Relaxed structures: P63/mmc Ti3SiC2(0001) on Fm-3m Cu(111)

3 cells of Ti3SiC2(0001) on 4 of Cu(111), with [01-10] along [10-1]; the film is strained by −5.0% and −5.0% in the plane and +3.1% along its normal. The learned potential PET-MAD placed the film on the substrate, for up to three pairs of terminations. DFT then relaxed up to 6 Å on each side of the interface, with the rest of the substrate held and the rest of the film rigid, and the same atoms of each slab alone.

The interface (12 C, 24 Cu, 6 Si and 18 Ti atoms), relaxed in r2SCAN+rVV10:
60
Lattice="5.0479 0 0 -2.5239 4.3716 0 0 0 43.2" pbc="T T F"
Cu 1.262 0.724 7.284
Cu 3.787 0.724 7.284
Cu 0.001 2.909 7.284
Cu 2.525 2.909 7.284
Cu 0 1.452 9.312
Cu 2.524 1.452 9.312
Cu -1.262 3.638 9.312
Cu 1.262 3.638 9.312
Cu 0.005 0.002 11.344
Cu 2.529 0.002 11.344
Cu -1.257 2.188 11.344
Cu 1.267 2.188 11.344
Cu 1.283 0.723 13.389
Cu 3.801 0.729 13.391
Cu 0.012 2.908 13.395
Cu 2.533 2.914 13.389
Cu 0.044 1.442 15.444
Cu 2.546 1.462 15.446
Cu -1.262 3.624 15.446
Cu 1.265 3.663 15.445
Cu 2.412 0.016 17.512
Cu -1.168 2.079 17.512
Cu 1.342 2.285 17.514
Cu -2.514 4.357 17.571
Ti 0.832 1.421 19.814
Ti 3.352 2.914 19.813
Ti 0.863 4.353 19.814
C 2.523 1.436 20.93
C -0.002 2.894 20.928
C 2.522 4.351 20.964
Ti 4.204 1.44 22.266
Ti 1.68 2.893 22.267
Ti -0.84 4.352 22.266
C 0.839 1.436 23.56
C 3.363 2.895 23.559
C 0.841 4.352 23.559
Ti 2.522 1.437 24.713
Ti -0.002 2.894 24.713
Ti 2.522 4.351 24.713
Si 4.207 1.437 26.791
Si 1.683 2.895 26.791
Si -0.841 4.352 26.791
Ti 2.524 1.438 28.87
Ti 0 2.895 28.87
Ti 2.524 4.352 28.87
C 0.84 1.437 30.03
C 3.364 2.894 30.03
C 0.84 4.351 30.03
Ti 4.204 1.438 31.339
Ti 1.68 2.896 31.339
Ti -0.844 4.353 31.339
C 2.521 1.436 32.653
C -0.003 2.893 32.653
C 2.521 4.35 32.653
Ti 0.839 1.437 33.818
Ti 3.362 2.894 33.818
Ti 0.839 4.351 33.818
Si 4.202 1.442 35.954
Si 1.678 2.899 35.954
Si -0.846 4.356 35.954

The strained slab of P63/mmc Ti3SiC2(0001) alone (12 C, 6 Si and 18 Ti atoms), relaxed in r2SCAN+rVV10:
36
Lattice="5.0479 0 0 -2.5239 4.3716 0 0 0 30.24" pbc="T T F"
Ti 0.84 1.448 7.066
Ti 3.364 2.905 7.066
Ti 0.84 4.363 7.066
C 2.522 1.448 8.179
C -0.001 2.905 8.179
C 2.522 4.362 8.179
Ti 4.206 1.448 9.514
Ti 1.682 2.905 9.514
Ti -0.842 4.363 9.514
C 0.84 1.448 10.809
C 3.364 2.905 10.809
C 0.84 4.362 10.809
Ti 2.523 1.448 11.963
Ti -0.001 2.905 11.963
Ti 2.523 4.362 11.963
Si 4.208 1.448 14.042
Si 1.685 2.905 14.042
Si -0.84 4.362 14.042
Ti 2.525 1.448 16.12
Ti 0.001 2.905 16.12
Ti 2.525 4.363 16.12
C 0.841 1.448 17.281
C 3.365 2.905 17.281
C 0.841 4.362 17.281
Ti 4.205 1.449 18.59
Ti 1.681 2.906 18.59
Ti -0.843 4.363 18.59
C 2.522 1.446 19.904
C -0.002 2.904 19.904
C 2.522 4.361 19.904
Ti 0.84 1.448 21.069
Ti 3.364 2.905 21.069
Ti 0.84 4.362 21.069
Si 4.203 1.452 23.204
Si 1.679 2.91 23.204
Si -0.845 4.367 23.204

The interface (12 C, 24 Cu, 6 Si and 18 Ti atoms), relaxed in r2SCAN+rVV10:
60
Lattice="5.0479 0 0 -2.5239 4.3716 0 0 0 43.2" pbc="T T F"
Cu 1.262 0.724 7.437
Cu 3.787 0.724 7.437
Cu 0.001 2.909 7.437
Cu 2.525 2.909 7.437
Cu 0 1.452 9.464
Cu 2.524 1.452 9.464
Cu -1.262 3.638 9.464
Cu 1.262 3.638 9.464
Cu 0.005 0.002 11.497
Cu 2.529 0.002 11.497
Cu -1.257 2.188 11.497
Cu 1.267 2.188 11.497
Cu 1.279 0.728 13.55
Cu 3.796 0.716 13.544
Cu 0.007 2.904 13.534
Cu 2.538 2.902 13.55
Cu 0.002 1.449 15.591
Cu 2.56 1.445 15.632
Cu -1.243 3.641 15.592
Cu 1.258 3.608 15.585
Cu 2.493 4.342 17.569
Cu 1.281 2.124 17.676
Cu -1.237 2.211 17.747
Cu 0.006 4.348 17.721
Si 3.02 1.244 19.724
Si 0.498 2.907 19.715
Si -1.749 4.254 19.705
Ti 1.421 1.359 21.794
Ti -1.101 2.785 21.796
Ti 1.446 4.259 21.789
C -0.255 1.341 22.947
C 2.269 2.8 22.945
C -0.251 4.257 22.929
Ti 3.11 1.341 24.252
Ti 0.587 2.802 24.251
Ti -1.935 4.257 24.251
C 1.429 1.343 25.55
C -1.095 2.801 25.55
C 1.429 4.258 25.55
Ti -0.253 1.344 26.71
Ti 2.271 2.801 26.71
Ti -0.253 4.258 26.71
Si 3.114 1.345 28.789
Si 0.59 2.802 28.789
Si -1.934 4.259 28.789
Ti -0.253 1.346 30.869
Ti 2.271 2.803 30.869
Ti -0.253 4.26 30.869
C 1.43 1.344 32.024
C -1.094 2.801 32.024
C 1.43 4.259 32.024
Ti 3.111 1.344 33.325
Ti 0.587 2.802 33.325
Ti -1.937 4.259 33.325
C -0.255 1.343 34.672
C 2.269 2.8 34.672
C -0.255 4.257 34.672
Ti 1.427 1.342 35.798
Ti -1.097 2.8 35.798
Ti 1.427 4.257 35.798

The strained slab of P63/mmc Ti3SiC2(0001) alone (12 C, 6 Si and 18 Ti atoms), relaxed in r2SCAN+rVV10:
36
Lattice="5.0479 0 0 -2.5239 4.3716 0 0 0 30.24" pbc="T T F"
Si 3.09 1.321 7.021
Si 0.567 2.778 7.021
Si -1.955 4.236 7.021
Ti 1.411 1.324 9.201
Ti -1.113 2.781 9.201
Ti 1.411 4.239 9.201
C -0.27 1.327 10.347
C 2.254 2.784 10.347
C -0.27 4.242 10.347
Ti 3.095 1.327 11.658
Ti 0.571 2.785 11.658
Ti -1.953 4.242 11.658
C 1.413 1.327 12.958
C -1.111 2.785 12.958
C 1.413 4.242 12.958
Ti -0.27 1.328 14.117
Ti 2.254 2.785 14.117
Ti -0.27 4.242 14.117
Si 3.097 1.329 16.197
Si 0.573 2.786 16.197
Si -1.951 4.243 16.197
Ti -0.27 1.329 18.276
Ti 2.254 2.787 18.276
Ti -0.27 4.244 18.276
C 1.413 1.328 19.432
C -1.111 2.785 19.432
C 1.413 4.242 19.432
Ti 3.094 1.328 20.732
Ti 0.57 2.785 20.732
Ti -1.954 4.243 20.732
C -0.271 1.327 22.08
C 2.253 2.784 22.08
C -0.271 4.241 22.08
Ti 1.41 1.326 23.205
Ti -1.114 2.783 23.205
Ti 1.41 4.241 23.205
